Relaxed structures: GaAs0.25Sb0.75/In0.0625Al0.9375As on In0.3Ga0.7As(001)

Each layer is strained to the substrate's lattice, and an alloy is one quasirandom cell.

Bulk In0.0625Al0.9375As, strained in its (001) plane (In0.0625Al0.9375As), relaxed in r2SCAN+rVV10:
{"group": "P-4m2", "cell": {"a": 8.177, "c": 11.198}, "sites": [["Al", "1b", 0.5, 0.5, 0], ["Al", "1c", 0.5, 0.5, 0.5], ["Al", "1d", 0, 0, 0.5], ["Al", "2g", 0, 0.5, 0.4996], ["Al", "2g", 0, 0.5, 0.9999], ["Al", "8l", 0.2517, 0.252, 0.2521], ["As", "4j", 0, 0.25, 0.375], ["As", "4j", 0, 0.2619, 0.8673], ["As", "4k", 0.25, 0.5, 0.1251], ["As", "4k", 0.2513, 0.5, 0.6229], ["In", "1a", 0, 0, 0]]}

A superlattice of the two layers (22 Al, 30 As, 24 Ga, 2 In and 18 Sb atoms), relaxed in r2SCAN:
96
Lattice="8.177 0 0 0 8.177 0 0 0 35.3593" pbc="T T T"
Ga 0.004 4.095 0.686
Ga 4.002 0.023 0.823
Ga 4.083 4.065 0.775
Ga 0.076 8.174 0.771
As 2.016 0.024 2.29
Sb 6.151 0.014 2.314
Sb 2.011 4.085 2.315
Sb 6.165 4.068 2.314
Ga 1.956 1.958 3.829
Ga 2.033 6.243 3.77
Ga 6.239 2.04 3.93
Ga 6.133 6.131 3.865
As 0.031 2.025 5.372
Sb 4.074 2.029 5.367
Sb 0.019 6.147 5.416
Sb 4.061 6.148 5.413
Ga 0.003 0.116 6.896
Ga 0.02 3.969 6.88
Ga 4.09 0.027 6.99
Ga 4.071 4.061 6.97
Sb 2.022 0.06 8.53
Sb 6.159 0.063 8.527
Sb 2.022 4.023 8.54
Sb 6.154 4.03 8.531
Ga 2.026 6.135 10.019
Ga 6.155 6.151 10.036
Ga 2.039 2.035 10.225
Ga 6.136 2.026 10.237
As 0.012 2.022 11.636
As 4.074 2.012 11.616
Sb 0.015 6.155 11.628
Sb 4.078 6.161 11.608
Ga 4.089 3.976 13.043
Ga 0 3.993 13.067
Ga 0.079 0.098 13.165
Ga 4.003 0.113 13.175
Sb 6.123 4.029 14.644
Sb 2.054 4.053 14.633
As 2.03 0.085 14.665
Sb 6.14 0.07 14.69
Ga 2.068 6.239 16.059
Ga 1.986 1.993 16.236
Ga 6.097 6.123 16.159
Ga 6.213 2.068 16.345
Sb 0.023 6.058 17.647
As 0.038 2.124 17.73
Sb 4.07 2.026 17.819
Sb 4.055 6.156 17.757
In 0 0.058 19.306
Al 0.028 4.011 19.287
Al 4.061 4.101 19.392
Al 4.087 8.165 19.438
As 6.159 4.078 20.72
As 2.017 4.076 20.77
As 2.104 0 20.86
As 6.071 0.002 20.854
Al 2.052 2.055 22.196
Al 6.124 2.066 22.178
Al 2.032 6.112 22.182
Al 6.145 6.103 22.164
As 4.093 6.115 23.546
As 8.172 2.045 23.564
As 4.092 2.055 23.573
As 8.173 6.126 23.571
Al 4.089 4.091 24.942
Al 4.091 8.168 24.94
Al 8.176 4.084 24.957
Al 8.174 8.176 24.955
As 2.059 4.087 26.322
As 6.118 4.087 26.322
As 2.048 8.174 26.343
As 6.129 8.174 26.344
Al 2.062 2.057 27.719
Al 6.116 2.056 27.716
Al 2.06 6.115 27.719
Al 6.116 6.117 27.716
As 4.092 2.046 29.135
As 8.175 2.141 29.056
As 8.174 6.032 29.051
As 4.091 6.128 29.133
Al 4.097 4.088 30.536
Al 8.168 4.09 30.541
Al 4.09 8.175 30.523
In 8.176 8.172 30.537
As 2.049 4.091 31.919
As 6.127 4.091 31.96
As 2.151 8.172 32.005
As 6.026 8.173 32.012
Al 2.062 2.061 33.325
Al 2.075 6.114 33.342
Al 6.112 2.042 33.36
Al 6.104 6.135 33.374
As 0.016 2.026 34.693
As 4.069 2.045 34.742
As 0.017 6.154 34.69
As 4.072 6.131 34.785
